Relaxed surfaces of CaZrSb2 (Fd-3m)

Miller indices refer to the conventional cell with roughly a = 12.2 Å. A slab's termination, or an adsorbate's site, needn't be the most stable one. Unless it was free, the lattice is the bulk crystal's, which may come from another functional.

A (100) slab (8 Ca, 16 Sb and 8 Zr atoms), relaxed in r2SCAN:
32
Lattice="8.6181 0 0 0 8.6181 0 0 0 24.3431" pbc="T T F"
Sb 6.464 1.955 7.351
Sb 6.464 6.663 7.351
Sb 2.155 1.985 7.623
Ca 4.338 4.309 7.593
Ca 8.589 4.309 7.593
Sb 2.155 6.633 7.623
Zr 4.347 0 7.889
Zr 8.58 0 7.889
Ca 6.464 2.158 10.543
Ca 6.464 6.461 10.543
Zr 2.155 2.208 10.605
Zr 2.155 6.41 10.605
Sb 0.148 0 10.69
Sb 4.161 0 10.69
Sb 0.115 4.309 10.747
Sb 4.194 4.309 10.747
Sb 2.155 2.27 13.596
Sb 2.155 6.349 13.596
Sb 6.464 2.302 13.654
Zr 0.054 4.309 13.738
Zr 4.256 4.309 13.738
Sb 6.464 6.316 13.654
Ca 0.003 0 13.8
Ca 4.306 0 13.8
Zr 6.464 2.117 16.454
Zr 6.464 6.501 16.454
Sb 4.479 4.309 16.72
Sb 8.449 4.309 16.72
Ca 2.155 2.126 16.75
Ca 2.155 6.492 16.75
Sb 4.509 0 16.992
Sb 8.418 0 16.992
